Relaxed crystal structures

BiInTe (P3m1), relaxed in r2SCAN+rVV10:
{"group": "P3m1", "cell": {"a": 4.361, "c": 13.179}, "sites": [["In", "1b", "1/3", "2/3", 0.109], ["In", "1b", "1/3", "2/3", 0.8974], ["Te", "1a", 0, 0, 0.2124], ["Te", "1a", 0, 0, 0.7944], ["Bi", "1b", "1/3", "2/3", 0.4461], ["Bi", "1c", "2/3", "1/3", 0.573]]}
